Relaxed crystal structures

BaLu2S4 (Pnma), relaxed in r2SCAN+rVV10:
{"group": "Pnma", "cell": {"a": 12.12, "b": 3.95, "c": 14.27}, "sites": [["Ba", "4c", 0.7588, 0.25, 0.6632], ["Lu", "4c", 0.4207, 0.25, 0.1007], ["Lu", "4c", 0.4354, 0.25, 0.6085], ["S", "4c", 0.2064, 0.25, 0.1579], ["S", "4c", 0.1223, 0.25, 0.4765], ["S", "4c", 0.5238, 0.25, 0.7831], ["S", "4c", 0.4178, 0.25, 0.424]]}

Ba2CaH6 (Cmce), relaxed in r2SCAN+rVV10:
{"group": "Cmce", "cell": {"a": 7.85, "b": 11.167, "c": 7.648}, "sites": [["Ba", "8f", 0, 0.1807, 0.393], ["Ca", "4a", 0, 0, 0], ["H", "8f", 0, 0.0739, 0.7176], ["H", "16g", 0.1648, 0.152, 0.0833]]}

KBaLuH6 (P-6m2), relaxed in r2SCAN+rVV10:
{"group": "P-6m2", "cell": {"a": 6.244, "c": 3.792}, "sites": [["K", "1a", 0, 0, 0], ["Ba", "1d", "1/3", "2/3", 0.5], ["Lu", "1e", "2/3", "1/3", 0], ["H", "3j", 0.4816, 0.5184, 0], ["H", "3k", 0.8001, 0.1999, 0.5]]}

Ba2CaH6 (P-6m2), relaxed in r2SCAN+rVV10:
{"group": "P-6m2", "cell": {"a": 6.23, "c": 4.15}, "sites": [["Ba", "1a", 0, 0, 0], ["Ba", "1d", "1/3", "2/3", 0.5], ["Ca", "1e", "2/3", "1/3", 0], ["H", "3j", 0.4717, 0.5283, 0], ["H", "3k", 0.8298, 0.1702, 0.5]]}

RbBa2Ca2H9 (R-3m), relaxed in r2SCAN+rVV10:
{"group": "R-3m", "cell": {"a": 6.188, "c": 20.753}, "sites": [["Rb", "3a", 0, 0, 0], ["Ba", "6c", 0, 0, 0.213], ["Ca", "6c", 0, 0, 0.4014], ["H", "9e", 0.5, 0, 0], ["H", "18h", 0.1516, 0.8484, 0.116]]}

RbCaH3 (Pm-3m), relaxed in r2SCAN+rVV10:
{"group": "Pm-3m", "cell": {"a": 4.491}, "sites": [["Rb", "1a", 0, 0, 0], ["Ca", "1b", 0.5, 0.5, 0.5], ["H", "3c", 0, 0.5, 0.5]]}

BaMg2Al2N4 (P4/m), relaxed in r2SCAN:
{"group": "P4/m", "cell": {"a": 8.255, "c": 3.389}, "sites": [["Ba", "1a", 0, 0, 0], ["Ba", "1d", 0.5, 0.5, 0.5], ["Al", "4j", 0.2094, 0.3548, 0], ["N", "4j", 0.4181, 0.2401, 0], ["Mg", "4k", 0.345, 0.1219, 0.5], ["N", "4k", 0.1213, 0.2784, 0.5]]}

LiBaAl3N4 (P42/m), relaxed in r2SCAN+rVV10:
{"group": "P4_2/m", "cell": {"a": 8.071, "c": 6.621}, "sites": [["Ba", "2e", 0, 0, 0.25], ["Ba", "2b", 0.5, 0.5, 0], ["Al", "8k", 0.1975, 0.3574, 0.2478], ["Al", "4j", 0.8644, 0.3354, 0], ["Li", "4j", 0.3446, 0.1154, 0], ["N", "8k", 0.4108, 0.2339, 0.2587], ["N", "4j", 0.7347, 0.1269, 0], ["N", "4j", 0.0934, 0.2934, 0]]}

LiBaMgAlSiN4 (P42), relaxed in r2SCAN+rVV10:
{"group": "P4_2", "cell": {"a": 8.141, "c": 6.539}, "sites": [["Ba", "2a", 0, 0, 0.25], ["Ba", "2b", 0.5, 0.5, -0.0072], ["Al", "4d", 0.2194, 0.354, 0.2433], ["Si", "4d", 0.2201, 0.3486, 0.7421], ["Mg", "4d", 0.3588, 0.1178, 0.49], ["Li", "4d", 0.3595, 0.1123, -0.004], ["N", "4d", 0.4353, 0.2416, 0.2397], ["N", "4d", 0.4152, 0.2446, 0.7463], ["N", "4d", 0.1351, 0.2726, 0.5044], ["N", "4d", 0.1248, 0.2929, 0.9811]]}

BaMg2Ga2N4 (P4/m), relaxed in r2SCAN:
{"group": "P4/m", "cell": {"a": 8.406, "c": 3.406}, "sites": [["Ba", "1a", 0, 0, 0], ["Ba", "1d", 0.5, 0.5, 0.5], ["Ga", "4j", 0.2027, 0.3561, 0], ["N", "4j", 0.416, 0.2345, 0], ["Mg", "4k", 0.3366, 0.1237, 0.5], ["N", "4k", 0.1139, 0.267, 0.5]]}

BaZn2Al2N4 (P4/m), relaxed in r2SCAN:
{"group": "P4/m", "cell": {"a": 8.237, "c": 3.322}, "sites": [["Ba", "1a", 0, 0, 0], ["Ba", "1d", 0.5, 0.5, 0.5], ["Al", "4j", 0.2061, 0.3529, 0], ["N", "4j", 0.4173, 0.24, 0], ["Zn", "4k", 0.352, 0.1143, 0.5], ["N", "4k", 0.1161, 0.2806, 0.5]]}

LiBaAl3N4 (P-1), relaxed in r2SCAN+rVV10:
{"group": "P-1", "cell": {"a": 5.906, "b": 7.592, "c": 10.099, "alpha": 82.92, "beta": 76.6, "gamma": 79.4}, "sites": [["Ba", "2i", 0.0014, 0.1353, 0.1287], ["Ba", "2i", 0.0258, 0.3847, 0.3725], ["Li", "2i", 0.5279, 0.6658, 0.8931], ["Al", "2i", 0.5524, 0.9526, 0.1244], ["Al", "2i", 0.5653, 0.2026, 0.3682], ["Al", "2i", 0.5308, 0.4372, 0.625], ["Al", "2i", 0.8294, 0.2895, 0.8531], ["Al", "2i", 0.8209, 0.5577, 0.1013], ["Li", "2i", 0.7751, 0.8259, 0.3555], ["Al", "2i", 0.8219, 0.0602, 0.602], ["N", "2i", 0.6413, 0.1345, 0.9721], ["N", "2i", 0.6494, 0.4141, 0.2391], ["N", "2i", 0.6127, 0.6478, 0.4962], ["N", "2i", 0.603, 0.9226, 0.7181], ["N", "2i", 0.1719, 0.2089, 0.8523], ["N", "2i", 0.1646, 0.4876, 0.0819], ["N", "2i", 0.2057, 0.7153, 0.3281], ["N", "2i", 0.1541, 0.9362, 0.5882]]}

LiBaAl3N4 (I41/a), relaxed in r2SCAN+rVV10:
{"group": "I4_1/a", "origin": 2, "cell": {"a": 11.367, "c": 13.343}, "sites": [["Ba", "16f", 0.761, -0.0002, 0.8118], ["Li", "16f", 0.9835, 0.8893, 0.6833], ["Al", "16f", 0.9781, 0.908, 0.9401], ["Al", "16f", 0.9687, 0.917, 0.1918], ["Al", "16f", 0.9791, 0.9126, 0.4339], ["N", "16f", 0.9403, 0.0982, 0.6899], ["N", "16f", 0.9507, 0.0796, 0.9322], ["N", "16f", 0.9316, 0.0897, 0.1802], ["N", "16f", 0.9258, 0.0793, 0.4491]]}

LiBaAl3N4 (Cm), relaxed in r2SCAN+rVV10:
{"group": "Cm", "cell": {"a": 11.404, "b": 3.289, "c": 8.013, "beta": 134.35}, "sites": [["Ba", "2a", 0, 0, 0], ["Li", "2a", 0.373, 0, 0.1955], ["Al", "2a", 0.1883, 0, 0.5353], ["Al", "2a", 0.6467, 0, 0.8294], ["Al", "2a", 0.8249, 0, 0.4337], ["N", "2a", 0.2089, 0, 0.7849], ["N", "2a", 0.4084, 0, 0.6149], ["N", "2a", 0.7535, 0, 0.1445], ["N", "2a", 0.6274, 0, 0.3803]]}
